Relaxed structures from a DFT study of the aqueous cleavage of the Si-O bond of Si(OSiH3)F2-OSiH3 (a cluster model of SiO2) by HF2⁻ with NH4⁺; 3 further explicit waters, its parts already together

They can include metastable forms and fragments. Learned potentials proposed many of the starting structures.

The reactants' complex (4 F, 17 H, 1 N, 5 O and 3 Si atoms, singlet), relaxed in B3LYP-D4 in a continuum of water:
30
pbc="F F F"
F -3.222 -0.297 2.711
Si -2.174 -0.014 1.533
F -0.766 -0.139 2.277
O -2.446 1.474 1.031
Si -2.309 2.632 -0.151
O -2.364 -1.183 0.466
Si -2.223 -1.765 -1.081
F -0.161 0.491 -0.427
F 0.702 0.341 -2.582
N 1.439 -1.567 0.503
O 2.351 -1.857 -2.201
O 3.002 0.053 2.236
O 1.41 2.002 1.158
H -3.405 3.596 0.1
H -1.009 3.322 -0.039
H -2.479 2.023 -1.486
H -0.874 -2.337 -1.272
H -3.241 -2.831 -1.22
H -2.484 -0.686 -2.056
H 0.298 0.43 -1.631
H 2.117 -1.137 1.17
H 0.983 -2.378 0.93
H 0.735 -0.843 0.255
H 1.916 -1.842 -0.38
H 1.832 -1.065 -2.453
H 3.271 -1.629 -2.404
H 3.93 0.182 1.988
H 2.522 0.836 1.866
H 1.83 2.682 0.611
H 0.82 1.505 0.544

The products' complex (4 F, 17 H, 1 N, 5 O and 3 Si atoms, singlet), relaxed in B3LYP-D4 in a continuum of water:
30
pbc="F F F"
F -0.298 3.127 1.661
Si 0.332 1.597 2.01
F 1.731 2.011 1.279
O -0.888 0.836 1.179
Si -2.14 1.393 0.235
O 1.085 0.555 -1.677
Si 1.648 2.063 -2.048
F 1.021 0.08 2.385
F 0.169 1.89 3.606
N -1.038 -1.99 1.666
O 2.108 -1.107 0.116
O -0.74 -1.255 -2.571
O 0.173 -2.949 -0.661
H -2.8 0.179 -0.299
H -1.641 2.221 -0.882
H -3.107 2.162 1.051
H 0.874 3.122 -1.359
H 1.486 2.242 -3.512
H 3.082 2.189 -1.685
H -0.521 -2.276 2.503
H 1.526 -1.869 -0.102
H -2.023 -2.256 1.771
H 1.796 -0.788 0.985
H -0.63 -2.456 0.821
H 1.52 -0.005 -0.968
H -1.639 -0.95 -2.372
H -0.148 -0.507 -2.311
H -0.96 -0.959 1.55
H -0.211 -2.431 -1.417
H 0.235 -3.87 -0.955

An intermediate (4 F, 17 H, 1 N, 5 O and 3 Si atoms, singlet), relaxed in B3LYP-D4 in a continuum of water:
30
pbc="F F F"
F -1.02 -0.296 -0.877
Si 0.434 -0.199 -1.761
F -0.408 -0.563 -3.116
O 1.076 -1.413 -0.822
Si 2.533 -2.208 -0.855
O 0.625 1.397 -1.312
Si 1.77 2.517 -1.771
F 0.448 1.053 2.745
F 1.86 -0.13 -2.716
N -0.194 -1.54 1.797
O -0.66 2.25 0.991
O -3.001 0.891 0.509
O -3.01 -1.403 2.063
H 3.661 -1.269 -0.658
H 2.704 -2.95 -2.126
H 2.491 -3.167 0.274
H 1.733 2.745 -3.233
H 1.401 3.768 -1.069
H 3.126 2.101 -1.348
H 0.213 -2.329 2.308
H -0.033 1.586 1.992
H 0.127 -0.649 2.22
H 0.119 -1.568 0.809
H -1.238 -1.58 1.856
H -1.586 1.911 0.931
H -0.24 1.955 0.148
H -3.776 1.288 0.084
H -2.476 0.48 -0.208
H -3.162 -0.587 1.532
H -3.517 -2.094 1.612

An intermediate (4 F, 17 H, 1 N, 5 O and 3 Si atoms, singlet), relaxed in B3LYP-D4 in a continuum of water:
30
pbc="F F F"
F -0.676 -2.54 0.596
Si -0.669 -0.89 1.154
F -0.496 -1.472 2.743
O -0.655 0.785 1.7
Si -1.647 1.617 2.695
O -0.853 -0.35 -0.559
Si -2.228 0.185 -1.292
F -2.375 -0.958 1.299
F 1.014 -0.846 0.947
N 1.037 2.179 0.064
O 1.04 -0.98 -2.046
O 3.048 0.497 -1.212
O 1.191 -3.377 -1.115
H -1.873 0.918 3.987
H -2.975 1.897 2.09
H -0.996 2.924 2.979
H -3.243 -0.884 -1.462
H -2.838 1.325 -0.569
H -1.822 0.651 -2.644
H 1.476 2.948 0.581
H 1.191 -1.957 -1.789
H 0.241 -0.671 -1.415
H 0.483 2.574 -0.703
H 1.776 1.569 -0.334
H 0.494 -3.192 -0.439
H 3.602 0.914 -1.892
H 1.855 -0.457 -1.769
H 3.666 0.038 -0.619
H 0.404 1.628 0.707
H 0.828 -4.075 -1.682

An intermediate (4 F, 17 H, 1 N, 5 O and 3 Si atoms, singlet), relaxed in B3LYP-D4 in a continuum of water:
30
pbc="F F F"
F -0.658 -2.525 0.622
Si -0.639 -0.913 1.223
F -0.481 -1.481 2.796
O -0.633 0.765 1.7
Si -1.621 1.636 2.673
O -0.847 -0.349 -0.585
Si -2.289 0.129 -1.312
F -2.339 -0.951 1.285
F 1.021 -0.852 0.956
N 1.058 2.17 0.027
O 1.028 -0.897 -2.145
O 3.139 0.544 -1.098
O 1.149 -3.439 -1.181
H -1.869 0.954 3.969
H -2.933 1.926 2.043
H -0.943 2.931 2.94
H -3.231 -1.004 -1.428
H -2.881 1.241 -0.545
H -1.896 0.59 -2.664
H 1.442 2.99 0.508
H 1.174 -1.851 -1.923
H -0.036 -0.559 -1.23
H 0.493 2.489 -0.768
H 1.838 1.581 -0.328
H 0.479 -3.204 -0.501
H 3.768 0.977 -1.697
H 1.835 -0.424 -1.833
H 3.687 0.04 -0.474
H 0.448 1.622 0.687
H 0.737 -4.134 -1.715
